Relaxed structures from a DFT study of S at the coincidence interface of Ir(111) with O-terminated α-quartz SiO2(0001)

They can include metastable forms and reference structures, such as a clean host or a free molecule. Learned potentials proposed many of the starting structures, and made any amorphous part.

A periodic cell (Ir78O48SSi20), relaxed in r2SCAN with the first 25 atoms held:
147
Lattice="9.5154 2.3545 0 -6.7967 7.0634 0 0.8996 0.0481 23.8872" pbc="T T T"
Ir -0.681 1.996 0.01
Ir 1.991 2.03 0.013
Ir 4.711 2.02 0.024
Ir 7.373 2.006 0.012
Ir -2.09 4.313 0.049
Ir -0.788 6.667 0.036
Ir 4.712 6.738 0.035
Ir 0.621 4.396 0.058
Si 3.661 5.939 20.969
Si 1.976 1.242 21.064
Si 6.921 3.018 21.11
Si -1.114 5.531 21.125
O 3.867 4.544 21.793
O -5.101 6.904 21.824
O 6.925 4.425 21.892
O 2.847 6.952 21.947
O -1.066 4.178 21.991
O 1.692 2.418 22.22
O -1.355 6.789 22.16
O 6.952 1.861 22.285
Ir 4.201 4.455 23.779
Ir -5.232 6.776 23.821
Ir 6.935 4.45 23.862
Ir -2.529 6.747 23.866
Ir 2.864 6.812 23.873
Ir 3.334 1.256 2.137
Ir 4.682 3.609 2.114
Ir 7.418 3.606 2.115
Ir -4.816 5.967 2.136
Ir 0.623 5.968 2.123
Ir 1.986 8.321 2.112
Ir 0.623 1.23 2.189
Ir -0.739 3.586 2.198
Ir 2.001 3.606 2.178
Ir -2.11 5.929 2.208
Ir 6.039 5.939 2.174
Ir 3.327 5.959 2.151
Ir -0.743 8.304 2.226
Ir -2.108 2.801 4.364
Ir 0.62 2.803 4.393
Ir 3.33 2.802 4.369
Ir 6.047 2.795 4.391
Ir 8.769 2.805 4.361
Ir -3.468 5.168 4.387
Ir -0.749 5.152 4.378
Ir 1.977 5.161 4.373
Ir 4.683 5.151 4.382
Ir -4.834 7.507 4.368
Ir -2.105 7.514 4.405
Ir 0.616 7.506 4.368
Ir 3.328 7.504 4.39
Ir -0.753 2.021 6.613
Ir 1.967 2.018 6.614
Ir 4.684 2.028 6.603
Ir 7.401 2.023 6.601
Ir -2.11 4.365 6.613
Ir 0.612 4.376 6.598
Ir 3.327 4.36 6.594
Ir 6.034 4.376 6.579
Ir -6.192 6.728 6.585
Ir -3.467 6.728 6.617
Ir -0.746 6.739 6.6
Ir 1.967 6.717 6.602
Ir 4.685 6.724 6.613
Ir 0.596 1.243 8.812
Ir -0.771 3.578 8.826
Ir 4.648 3.575 8.814
Ir 7.397 3.591 8.794
Ir 0.616 5.94 8.823
Ir -4.862 5.957 8.757
Ir -2.114 5.97 8.814
Ir 6.04 5.952 8.789
Ir -0.762 8.278 8.849
Ir 1.934 8.289 8.797
Ir 3.312 1.247 8.858
Ir 1.942 3.576 8.885
Ir 3.313 5.905 8.853
Ir 6.052 2.809 10.926
Ir 8.728 2.794 10.933
Ir -3.464 5.185 10.913
Ir -0.783 5.162 10.931
Ir 1.946 0.429 11.004
Ir 0.524 2.805 11.036
Ir 3.327 2.809 11.024
Ir -2.166 2.851 11.002
Ir 1.973 5.156 11.011
Ir 4.72 5.176 10.981
Ir -2.101 7.54 11.046
Ir 0.599 7.495 11.032
Ir 3.336 7.505 10.972
O 6.163 5.206 12.831
O 8.993 2.592 12.899
O -0.278 2.863 12.927
O 1.994 5.13 12.949
O -3.917 5.39 12.923
S 4.017 8.593 12.856
O 3.478 2.895 12.968
O 0.601 7.381 12.998
O -2.066 7.654 13.016
Si -0.263 1.543 13.861
Si 4.437 1.946 13.868
Si 1.093 6.11 13.868
Si 5.826 6.395 13.891
O 5.743 2.801 14.341
O 1.188 1.502 14.538
O -0.097 5.229 14.522
O 4.506 6.018 14.7
O -2.601 4.642 14.877
O 8.164 3.631 15.012
O 2.004 6.632 15.104
O 3.704 1.52 15.249
Si 6.755 3.063 15.575
Si -1.237 5.054 15.632
Si 2.2 1.272 15.756
Si 3.325 6.028 15.803
O 3.084 4.528 16.344
O -4.746 6.821 16.281
O 6.818 1.693 16.429
O -1.304 6.415 16.499
O -1.059 3.78 16.611
O 6.385 4.29 16.583
O 1.846 2.281 16.958
O 3.657 6.98 17.052
Si 7.363 5.271 17.45
Si -0.584 7.583 17.365
Si 4.031 8.464 17.528
Si 2.463 3.645 17.554
O 9.534 2.246 17.988
O 6.333 6.23 18.22
O 0.678 6.992 18.193
O 1.253 4.437 18.271
O -1.728 8.144 18.36
O -1.266 2.114 18.514
O 3.625 3.279 18.608
O -4.493 6.046 18.798
Si 9.151 3.309 19.141
Si 1.247 5.807 19.13
Si 4.437 2.139 19.405
Si -3.578 4.871 19.417
O 2.784 5.977 19.608
O 0.964 1.545 19.842
O -2.242 5.542 19.995
O 5.643 2.868 20.17
O 8.247 2.627 20.283
O 0.326 5.718 20.438
O 3.476 1.401 20.481
O 5.146 6.469 20.592

A slab (Ir78O48SSi20), relaxed in r2SCAN with the first 25 atoms held:
147
Lattice="9.5154 2.3545 0 -6.7967 7.0634 0 0 0 35.48" pbc="T T F"
Si 3.661 5.939 15.06
Si 1.976 1.242 15.155
Si 6.921 3.018 15.202
Si -1.114 5.531 15.216
O 3.867 4.544 15.885
O -5.101 6.904 15.916
O 6.925 4.425 15.984
O 2.847 6.952 16.038
O -1.066 4.178 16.082
O 1.692 2.418 16.311
O -1.355 6.789 16.251
O 6.952 1.861 16.377
Ir 4.201 4.455 17.87
Ir -5.232 6.776 17.913
Ir 0.219 2.044 17.989
Ir 2.89 2.078 17.992
Ir 5.61 2.068 18.002
Ir 8.272 2.054 17.991
Ir -3.903 4.432 18.013
Ir -1.19 4.361 18.028
Ir 1.52 4.444 18.036
Ir 6.935 4.45 17.953
Ir -2.529 6.747 17.958
Ir 0.112 6.715 18.015
Ir 2.864 6.812 17.964
O -3.548 4.442 6.288
O 5.51 5.362 6.392
O 3.814 3.011 6.457
O 1.423 6.947 6.514
S 0.626 8.309 6.738
O 8.444 2.385 6.923
O 3.081 3.986 7.502
O -1.85 2.569 7.714
Si -3.154 3.698 7.715
Si -0.931 1.342 8.108
Si 4.006 2.765 8.053
Si 1.209 6.401 8.154
O 0.245 7.83 8.204
O 0.649 1.548 8.321
O -2.319 4.974 8.434
O 3.272 1.506 8.718
O 5.457 2.988 8.689
O 0.277 5.241 8.706
O 2.633 6.489 8.796
O 5.209 5.861 8.925
Si 1.827 1.327 9.444
O 8.026 2.946 9.402
Si -1.168 5.026 9.526
Si 3.846 5.918 9.752
Si 6.5 2.943 9.944
O -5.03 6.934 10.121
O 3.371 4.465 10.33
O -1.158 3.64 10.365
O 1.754 2.433 10.61
O -1.32 6.237 10.589
O 6.326 1.611 10.756
O 6.371 4.233 10.88
O 3.828 6.947 10.995
Si 2.564 3.562 11.442
Si -2.061 2.914 11.508
Si -5.465 6.121 11.463
Si -0.708 7.345 11.599
O 2.743 9.182 12.096
O 1.399 4.36 12.218
O 0.716 6.85 12.176
O -2.968 3.946 12.305
O 3.664 2.927 12.436
O -1.032 2.151 12.46
O -4.354 6.097 12.636
O -1.734 7.772 12.752
Si -0.312 0.917 13.188
Si 1.283 5.683 13.153
Si -3.557 4.928 13.435
Si 4.464 2.008 13.515
O 2.778 5.887 13.695
O 1.036 1.48 13.866
O 5.663 2.849 14.191
O -2.321 5.591 14.18
O 8.236 2.691 14.324
O 0.274 5.593 14.394
O 5.082 6.506 14.529
O 3.488 1.459 14.66
Ir -1.186 1.298 20.098
Ir 4.237 1.306 20.115
Ir 5.588 3.658 20.107
Ir -3.913 6.015 20.118
Ir 1.524 6.014 20.111
Ir 4.231 6.008 20.134
Ir 2.892 8.372 20.095
Ir 1.532 1.28 20.176
Ir -2.566 3.629 20.155
Ir 0.166 3.638 20.183
Ir 2.901 3.655 20.165
Ir -1.207 5.981 20.191
Ir 0.158 8.353 20.216
Ir 0.164 0.497 22.354
Ir -1.201 2.848 22.352
Ir 6.96 2.849 22.384
Ir 1.529 2.85 22.383
Ir 4.242 2.851 22.355
Ir -2.561 5.212 22.374
Ir 0.161 5.203 22.366
Ir 2.89 5.21 22.366
Ir 5.597 5.201 22.374
Ir -3.918 7.553 22.36
Ir -1.192 7.563 22.394
Ir 1.527 7.557 22.357
Ir 4.241 7.554 22.382
Ir 0.166 2.066 24.597
Ir 2.884 2.067 24.604
Ir 5.601 2.068 24.607
Ir 8.32 2.072 24.599
Ir -3.916 4.42 24.602
Ir -1.197 4.419 24.601
Ir 1.524 4.42 24.598
Ir 4.243 4.42 24.601
Ir 6.961 4.421 24.597
Ir -5.274 6.774 24.594
Ir -2.558 6.774 24.601
Ir 0.167 6.776 24.6
Ir 2.883 6.776 24.595
Ir -1.196 1.285 26.803
Ir 1.524 1.283 26.811
Ir 4.243 1.281 26.801
Ir -2.557 3.641 26.804
Ir 0.165 3.636 26.804
Ir 2.882 3.637 26.813
Ir 5.6 3.639 26.806
Ir -3.917 5.99 26.811
Ir -1.192 5.992 26.806
Ir 1.526 5.995 26.794
Ir 4.24 5.991 26.821
Ir 0.166 8.347 26.823
Ir 2.883 8.349 26.8
Ir 0.165 0.5 28.976
Ir -1.194 2.849 28.975
Ir 1.524 2.858 28.983
Ir 4.245 2.851 28.975
Ir 6.96 2.858 28.981
Ir -2.552 5.214 28.978
Ir 0.167 5.204 28.975
Ir 2.879 5.207 28.98
Ir 5.61 5.208 28.979
Ir -3.911 7.562 28.978
Ir -1.196 7.557 28.979
Ir 1.53 7.563 28.977
Ir 4.239 7.56 28.981

A slab (Ir78O48SSi20), relaxed in r2SCAN with the first 25 atoms held:
147
Lattice="9.5154 2.3545 0 -6.7967 7.0634 0 0 0 35.48" pbc="T T F"
Si 3.661 5.939 15.06
Si 1.976 1.242 15.155
Si 6.921 3.018 15.202
Si -1.114 5.531 15.216
O 3.867 4.544 15.885
O -5.101 6.904 15.916
O 6.925 4.425 15.984
O 2.847 6.952 16.038
O -1.066 4.178 16.082
O 1.692 2.418 16.311
O -1.355 6.789 16.251
O 6.952 1.861 16.377
Ir 4.201 4.455 17.87
Ir -5.232 6.776 17.913
Ir 0.219 2.044 17.989
Ir 2.89 2.078 17.992
Ir 5.61 2.068 18.002
Ir 8.272 2.054 17.991
Ir -3.903 4.432 18.013
Ir -1.19 4.361 18.028
Ir 1.52 4.444 18.036
Ir 6.935 4.45 17.953
Ir -2.529 6.747 17.958
Ir 0.112 6.715 18.015
Ir 2.864 6.812 17.964
O 8.685 2.849 6.382
O 4.957 3.218 6.437
S 4.314 4.702 6.393
O 0.662 6.616 6.627
O -1.372 1.942 6.824
O 5.36 5.685 6.841
O -4.998 5.915 7.502
O 3.447 4.313 7.716
O -0.054 7.596 7.683
Si -0.541 1.024 7.883
Si 4.356 2.896 7.999
Si -4.138 4.765 8.027
Si 0.808 6.323 8.219
O 0.879 1.542 8.376
O -2.559 5.001 8.376
O 3.457 1.666 8.459
O 0.018 5.101 8.896
O 5.553 3.167 8.984
O 2.194 6.533 8.957
O 8.184 2.828 9.169
O 4.837 6.237 9.294
Si 2.116 1.387 9.38
Si -1.463 4.947 9.551
Si 6.779 2.753 9.945
Si 3.397 6.242 10.002
O -1.535 3.515 10.3
O -4.656 7.092 10.264
O -0.239 8.307 10.427
O 2.01 2.569 10.474
O 3.225 4.826 10.73
O -1.589 6.102 10.7
O 3.359 7.41 11.097
O 6.7 3.772 11.191
Si -5.465 6.433 11.518
Si -0.724 7.216 11.507
Si -2.211 2.86 11.612
Si 2.557 3.621 11.555
O 0.105 0.323 11.979
O 0.64 6.633 12.145
O -3.319 3.841 12.249
O 1.316 4.161 12.443
O 3.68 2.966 12.502
O -1.643 7.883 12.639
O -1.103 2.565 12.746
O -4.447 6.15 12.757
Si -0.353 1.228 13.234
Si 1.257 5.587 13.213
Si -3.616 4.919 13.427
Si 4.478 2.001 13.508
O 2.777 5.856 13.696
O 1.002 1.655 13.967
O -2.245 5.483 14.063
O 5.626 2.83 14.269
O 8.217 2.773 14.262
O 0.327 5.662 14.518
O 3.489 1.362 14.613
O 5.088 6.556 14.618
Ir -1.187 1.298 20.098
Ir 4.238 1.305 20.117
Ir 5.588 3.658 20.107
Ir -3.914 6.014 20.118
Ir 1.525 6.014 20.11
Ir 4.231 6.008 20.134
Ir 2.893 8.371 20.095
Ir 1.532 1.28 20.176
Ir -2.566 3.63 20.155
Ir 0.166 3.638 20.182
Ir 2.902 3.655 20.164
Ir -1.207 5.981 20.19
Ir 0.158 8.353 20.215
Ir 0.164 0.497 22.354
Ir -1.202 2.848 22.352
Ir 1.529 2.85 22.383
Ir 6.96 2.849 22.384
Ir 4.241 2.851 22.355
Ir -2.561 5.212 22.375
Ir 0.16 5.203 22.366
Ir 2.89 5.21 22.366
Ir 5.596 5.201 22.375
Ir -3.919 7.552 22.36
Ir -1.192 7.562 22.395
Ir 1.527 7.557 22.358
Ir 4.241 7.553 22.382
Ir 0.165 2.066 24.597
Ir 2.884 2.067 24.604
Ir 5.6 2.068 24.607
Ir 8.32 2.072 24.6
Ir -3.917 4.419 24.602
Ir -1.197 4.418 24.601
Ir 1.523 4.42 24.598
Ir 4.242 4.419 24.601
Ir 6.961 4.42 24.597
Ir -5.275 6.774 24.594
Ir -2.558 6.774 24.601
Ir 0.166 6.776 24.6
Ir 2.883 6.775 24.595
Ir -1.197 1.285 26.803
Ir 1.524 1.282 26.811
Ir 4.242 1.281 26.801
Ir -2.557 3.641 26.805
Ir 0.164 3.636 26.804
Ir 2.882 3.637 26.813
Ir 5.599 3.639 26.807
Ir -3.918 5.99 26.812
Ir -1.192 5.992 26.807
Ir 1.525 5.995 26.795
Ir 4.24 5.991 26.821
Ir 0.165 8.347 26.823
Ir 2.882 8.349 26.8
Ir 0.164 0.5 28.976
Ir -1.195 2.849 28.975
Ir 1.524 2.858 28.983
Ir 4.244 2.851 28.976
Ir 6.959 2.858 28.981
Ir -2.553 5.214 28.978
Ir 0.166 5.204 28.975
Ir 2.878 5.206 28.98
Ir 5.609 5.208 28.98
Ir -3.912 7.562 28.978
Ir -1.196 7.557 28.98
Ir 1.529 7.563 28.977
Ir 4.239 7.56 28.982

A slab (Ir78O48SSi20), relaxed in r2SCAN with the first 25 atoms held:
147
Lattice="9.5154 2.3545 0 -6.7967 7.0634 0 0 0 35.48" pbc="T T F"
Si 3.661 5.939 15.06
Si 1.976 1.242 15.155
Si 6.921 3.018 15.202
Si -1.114 5.531 15.216
O 3.867 4.544 15.885
O -5.101 6.904 15.916
O 6.925 4.425 15.984
O 2.847 6.952 16.038
O -1.066 4.178 16.082
O 1.692 2.418 16.311
O -1.355 6.789 16.251
O 6.952 1.861 16.377
Ir 4.201 4.455 17.87
Ir -5.232 6.776 17.913
Ir 0.219 2.044 17.989
Ir 2.89 2.078 17.992
Ir 5.61 2.068 18.002
Ir 8.272 2.054 17.991
Ir -3.903 4.432 18.013
Ir -1.19 4.361 18.028
Ir 1.52 4.444 18.036
Ir 6.935 4.45 17.953
Ir -2.529 6.747 17.958
Ir 0.112 6.715 18.015
Ir 2.864 6.812 17.964
O -1.041 1.636 6.501
O 3.73 2.915 6.5
O -4.224 4.859 6.527
O 0.68 6.338 6.509
O -1.402 2.831 7.517
O -4.849 6.008 7.457
O 0.127 7.458 7.523
O 3.145 3.933 7.602
Si -0.589 1.527 8.052
Si 4.141 2.726 8.054
Si -3.876 4.879 8.108
Si 0.964 6.184 8.095
O 0.94 1.609 8.491
O 5.606 3.059 8.58
O -2.444 5.327 8.648
O 2.398 6.423 8.741
O 3.525 1.544 8.96
O 0.176 5.12 9.011
O 8.184 2.907 9.091
O 4.991 6.157 9.127
Si 2.059 1.341 9.616
Si 6.704 2.78 9.726
Si -1.276 5.021 9.713
Si 3.528 6.043 9.821
O -4.831 6.916 10.246
O -1.457 3.532 10.309
O -0.257 8.359 10.317
O 3.3 4.565 10.438
O 1.865 2.393 10.827
O 6.531 3.851 10.933
O -1.366 6.074 10.936
O 3.448 7.107 11.032
Si -2.211 2.786 11.531
Si -5.529 6.185 11.521
Si -0.685 7.406 11.544
Si 2.509 3.679 11.554
O -6.774 7.063 12.05
O 1.282 4.503 12.215
O -3.248 3.759 12.281
O 0.668 7.042 12.356
O -1.778 8.107 12.487
O -1.097 2.329 12.596
O 3.566 3.221 12.682
O -4.462 6.011 12.726
Si -0.341 1.056 13.213
Si 1.255 5.794 13.2
Si -3.583 4.847 13.437
Si 4.417 2.133 13.512
O 2.785 5.936 13.696
O 1.009 1.568 13.916
O -2.246 5.497 14.062
O 8.232 2.718 14.317
O 5.637 2.868 14.255
O 0.323 5.647 14.5
O 3.489 1.397 14.612
O 5.119 6.505 14.638
Ir -1.187 1.299 20.099
Ir 4.237 1.305 20.117
Ir 5.587 3.657 20.107
Ir -3.914 6.015 20.118
Ir 1.526 6.013 20.111
Ir 4.231 6.007 20.133
Ir 2.894 8.372 20.095
Ir 1.533 1.282 20.176
Ir -2.566 3.629 20.154
Ir 0.168 3.635 20.183
Ir 2.9 3.655 20.165
Ir -1.207 5.981 20.189
Ir 0.159 8.354 20.214
Ir 0.161 0.495 22.352
Ir -1.204 2.85 22.353
Ir 1.529 2.85 22.389
Ir 4.246 2.849 22.354
Ir 6.961 2.847 22.384
Ir -2.56 5.214 22.373
Ir 0.16 5.207 22.364
Ir 2.892 5.212 22.367
Ir 5.598 5.2 22.373
Ir -3.918 7.55 22.362
Ir -1.19 7.564 22.394
Ir 1.526 7.558 22.357
Ir 4.24 7.553 22.381
Ir 0.168 2.068 24.596
Ir 2.881 2.067 24.603
Ir 5.595 2.071 24.61
Ir 8.325 2.075 24.603
Ir -3.916 4.419 24.602
Ir -1.197 4.411 24.593
Ir 1.525 4.417 24.596
Ir 4.237 4.423 24.594
Ir 6.96 4.42 24.598
Ir -5.269 6.777 24.587
Ir -2.557 6.774 24.602
Ir 0.167 6.771 24.602
Ir 2.883 6.777 24.596
Ir -1.207 1.273 26.81
Ir 1.524 1.277 26.805
Ir 4.26 1.277 26.808
Ir -2.557 3.639 26.798
Ir 0.16 3.64 26.798
Ir 2.888 3.639 26.807
Ir 5.604 3.63 26.811
Ir -3.916 5.991 26.805
Ir -1.186 6 26.81
Ir 1.521 6.01 26.802
Ir 4.24 5.992 26.815
Ir 0.166 8.346 26.798
Ir 2.873 8.35 26.805
Ir 0.201 0.524 28.964
Ir -1.196 2.856 28.97
Ir 1.524 2.857 28.975
Ir 4.205 2.869 28.963
Ir -2.557 5.207 28.973
Ir 0.168 5.161 28.963
Ir 2.885 5.203 28.975
Ir 5.606 5.215 28.974
Ir -3.915 7.555 28.974
Ir 4.248 7.558 28.977
Ir 6.958 2.905 29.067
Ir -1.234 7.531 29.062
Ir 1.573 7.542 29.06
S 0.167 8.344 30.678

A slab (Ir78O48SSi20), relaxed in r2SCAN with the first 25 atoms held:
147
Lattice="9.5154 2.3545 0 -6.7967 7.0634 0 0 0 35.48" pbc="T T F"
Si 3.661 5.939 15.06
Si 1.976 1.242 15.155
Si 6.921 3.018 15.202
Si -1.114 5.531 15.216
O 3.867 4.544 15.885
O -5.101 6.904 15.916
O 6.925 4.425 15.984
O 2.847 6.952 16.038
O -1.066 4.178 16.082
O 1.692 2.418 16.311
O -1.355 6.789 16.251
O 6.952 1.861 16.377
Ir 4.201 4.455 17.87
Ir -5.232 6.776 17.913
Ir 0.219 2.044 17.989
Ir 2.89 2.078 17.992
Ir 5.61 2.068 18.002
Ir 8.272 2.054 17.991
Ir -3.903 4.432 18.013
Ir -1.19 4.361 18.028
Ir 1.52 4.444 18.036
Ir 6.935 4.45 17.953
Ir -2.529 6.747 17.958
Ir 0.112 6.715 18.015
Ir 2.864 6.812 17.964
O -1.038 1.628 6.5
O 3.731 2.911 6.501
O -4.232 4.865 6.529
O 0.678 6.347 6.51
O -1.398 2.827 7.512
O -4.853 6.013 7.461
O 0.126 7.464 7.528
O 3.146 3.931 7.602
Si -0.586 1.524 8.052
Si 4.143 2.725 8.055
Si -3.88 4.881 8.109
Si 0.962 6.188 8.095
O 0.943 1.608 8.49
O 5.609 3.059 8.579
O -2.446 5.326 8.646
O 2.396 6.424 8.742
O 3.527 1.544 8.963
O 0.174 5.121 9.008
O 8.186 2.908 9.094
O 4.989 6.158 9.127
Si 2.06 1.34 9.617
Si 6.706 2.781 9.727
Si -1.277 5.021 9.711
Si 3.526 6.043 9.822
O -4.831 6.915 10.246
O -1.456 3.533 10.308
O -0.256 8.36 10.318
O 3.299 4.565 10.438
O 1.865 2.393 10.828
O 6.531 3.852 10.933
O -1.367 6.075 10.934
O 3.447 7.107 11.033
Si -2.21 2.787 11.53
Si -5.53 6.185 11.521
Si -0.685 7.406 11.543
Si 2.509 3.678 11.554
O -6.775 7.064 12.049
O 1.282 4.501 12.216
O -3.247 3.761 12.28
O 0.668 7.04 12.355
O -1.778 8.106 12.488
O -1.097 2.329 12.596
O 3.567 3.22 12.681
O -4.462 6.011 12.727
Si -0.341 1.057 13.213
Si 1.255 5.793 13.2
Si -3.583 4.847 13.437
Si 4.417 2.133 13.512
O 2.784 5.936 13.696
O 1.009 1.569 13.916
O -2.246 5.497 14.062
O 8.233 2.719 14.317
O 5.637 2.868 14.254
O 0.323 5.647 14.5
O 3.489 1.397 14.612
O 5.119 6.503 14.638
Ir -1.187 1.301 20.098
Ir 4.238 1.304 20.115
Ir 5.59 3.657 20.108
Ir -3.914 6.014 20.116
Ir 1.525 6.014 20.108
Ir 4.229 6.007 20.137
Ir 2.893 8.372 20.095
Ir 1.533 1.282 20.174
Ir -2.567 3.63 20.155
Ir 0.166 3.642 20.187
Ir 2.904 3.654 20.162
Ir -1.207 5.983 20.189
Ir 0.162 8.352 20.218
Ir 0.164 0.499 22.351
Ir -1.204 2.846 22.354
Ir 1.528 2.847 22.383
Ir 4.243 2.85 22.352
Ir 6.961 2.851 22.386
Ir -2.561 5.212 22.372
Ir 0.156 5.204 22.368
Ir 2.892 5.205 22.366
Ir 5.599 5.2 22.377
Ir -3.919 7.553 22.36
Ir -1.192 7.566 22.394
Ir 1.53 7.56 22.359
Ir 4.245 7.553 22.383
Ir 0.168 2.066 24.603
Ir 2.884 2.069 24.603
Ir 5.601 2.066 24.612
Ir 8.318 2.073 24.606
Ir -3.917 4.421 24.608
Ir -1.198 4.417 24.608
Ir 1.54 4.427 24.58
Ir 4.244 4.421 24.607
Ir 6.962 4.421 24.604
Ir -5.274 6.773 24.592
Ir -2.556 6.775 24.6
Ir 0.165 6.759 24.584
Ir 2.869 6.786 24.579
Ir -1.202 1.291 26.811
Ir 1.521 1.287 26.807
Ir 4.25 1.283 26.797
Ir -2.558 3.632 26.814
Ir 0.159 3.637 26.802
Ir 2.884 3.638 26.81
Ir 5.609 3.642 26.815
Ir -3.918 5.985 26.808
Ir -1.192 5.992 26.804
Ir 1.527 5.995 26.789
Ir 4.244 5.985 26.819
Ir 0.17 8.352 26.82
Ir 2.883 8.351 26.797
Ir 0.212 0.472 28.974
Ir 4.198 2.824 28.973
Ir 1.519 2.865 28.974
Ir 0.168 5.206 28.966
Ir 2.878 5.207 28.972
Ir -2.553 5.266 28.977
Ir -3.911 7.562 28.976
Ir -1.187 7.56 28.972
Ir 1.529 7.561 28.969
Ir 4.235 7.553 28.975
Ir 6.967 2.81 29.062
Ir -1.161 2.877 29.055
Ir 5.566 5.227 29.059
S 6.963 4.426 30.69
